Relaxed point defects in ZrSi2 (Cmcm)

Each is one defect in a periodic cell, named by the atoms that it adds and removes. Nearby atoms may have rearranged, and its site needn't be the most stable one. Unless it was free, the lattice is the bulk crystal's, which may come from another functional.

Sn in place of one Zr atom (Si36SnZr17), relaxed in PBEsol:
54
Lattice="-5.5103 7.2846 -3.6562 5.5103 7.2846 -3.6562 -1.8368 -7.2846 -7.3124" pbc="T T T"
Si -3.665 3.64 -11.897
Si -0.011 3.641 -11.896
Zr -1.837 5.742 -11.87
Si -5.503 -0.837 -10.058
Si -1.838 -0.79 -10.059
Si 1.829 -0.838 -10.058
Zr -3.659 1.529 -10.053
Zr -0.016 1.528 -10.054
Si -1.837 3.649 -10.065
Si 0.005 6.495 -10.05
Zr -1.837 8.807 -10.061
Si -5.404 3.717 -10.046
Si 1.73 3.716 -10.049
Si -3.678 6.484 -10.049
Si -1.836 -3.563 -8.336
Zr -3.662 -1.531 -8.234
Zr -0.013 -1.532 -8.232
Si -5.515 0.741 -8.237
Si 1.84 0.733 -8.234
Si -1.835 0.778 -8.224
Si -3.655 3.645 -8.213
Si -0.016 3.641 -8.216
Zr -1.832 5.764 -8.229
Zr 1.829 5.766 -8.219
Si 0 8.08 -8.231
Zr 0.003 13.022 -8.239
Si 3.672 3.729 -8.117
Sn -1.836 -5.524 -6.401
Si -1.837 -0.779 -6.388
Zr -3.671 1.514 -6.402
Zr -0.001 1.51 -6.393
Si -5.493 3.636 -6.376
Si -1.833 3.632 -6.397
Si 1.817 3.631 -6.386
Si -3.658 6.484 -6.402
Si -0.003 6.501 -6.404
Si 3.661 6.494 -6.399
Zr -1.836 8.799 -6.409
Zr 1.835 8.796 -6.397
Si 0 10.917 -6.402
Zr 0.003 -1.515 -4.554
Si -1.84 0.8 -4.564
Si 1.84 0.774 -4.569
Si -3.668 3.636 -4.57
Si -0.002 3.637 -4.569
Si 3.668 3.645 -4.579
Zr -1.821 5.739 -4.574
Zr 1.818 5.744 -4.57
Si -3.668 8.015 -4.566
Si 3.673 8.022 -4.56
Si -0.003 8.063 -4.575
Si -1.845 3.624 -2.751
Si 1.847 3.627 -2.755
Zr 0.002 1.509 -2.732

Sn in place of one Si atom (Si35SnZr18), relaxed in PBEsol:
54
Lattice="-5.5103 7.2846 -3.6562 5.5103 7.2846 -3.6562 -1.8368 -7.2846 -7.3124" pbc="T T T"
Si -3.674 3.644 -11.869
Si 0 3.645 -11.886
Zr -1.841 5.754 -11.882
Si 1.838 -0.789 -10.057
Zr -3.677 1.525 -10.057
Zr 0.006 1.526 -10.06
Si -1.834 3.639 -10.053
Si 1.858 3.643 -10.075
Si -3.679 6.501 -10.063
Si 0.006 6.499 -10.066
Zr -1.837 8.814 -10.055
Si -5.524 -0.786 -10.048
Si -1.824 -0.773 -10.042
Si -3.752 3.645 -8.3
Si 0.079 3.645 -8.301
Zr -1.836 5.796 -8.278
Si -1.837 -3.638 -8.245
Zr -3.672 -1.528 -8.231
Zr 0.003 -1.529 -8.227
Si -5.525 0.788 -8.235
Si -1.835 0.797 -8.216
Si 1.848 0.784 -8.237
Si 3.671 3.647 -8.227
Zr 1.839 5.76 -8.227
Si -0.011 8.062 -8.22
Zr -0.006 13.045 -8.226
Zr -1.838 -5.754 -6.407
Si -0.024 -3.643 -6.414
Si -1.836 -0.787 -6.401
Zr -3.724 1.486 -6.398
Zr 0.051 1.485 -6.398
Si -5.513 3.638 -6.398
Sn -1.836 3.639 -6.396
Si 1.84 3.639 -6.397
Si -3.661 6.491 -6.395
Si -0.011 6.493 -6.394
Si 3.673 6.502 -6.402
Zr -1.836 8.811 -6.391
Zr 1.832 8.808 -6.395
Si -0.022 10.923 -6.377
Zr -0.003 -1.525 -4.571
Si -1.838 0.791 -4.578
Si 1.848 0.778 -4.563
Si 3.674 3.644 -4.573
Zr 1.842 5.761 -4.567
Si -3.676 8.068 -4.569
Si 0.002 8.073 -4.567
Si 3.674 8.073 -4.572
Si -3.755 3.644 -4.497
Si 0.08 3.646 -4.496
Zr -1.836 5.799 -4.514
Zr 0.005 1.523 -2.739
Si -1.839 3.639 -2.74
Si 1.863 3.64 -2.723
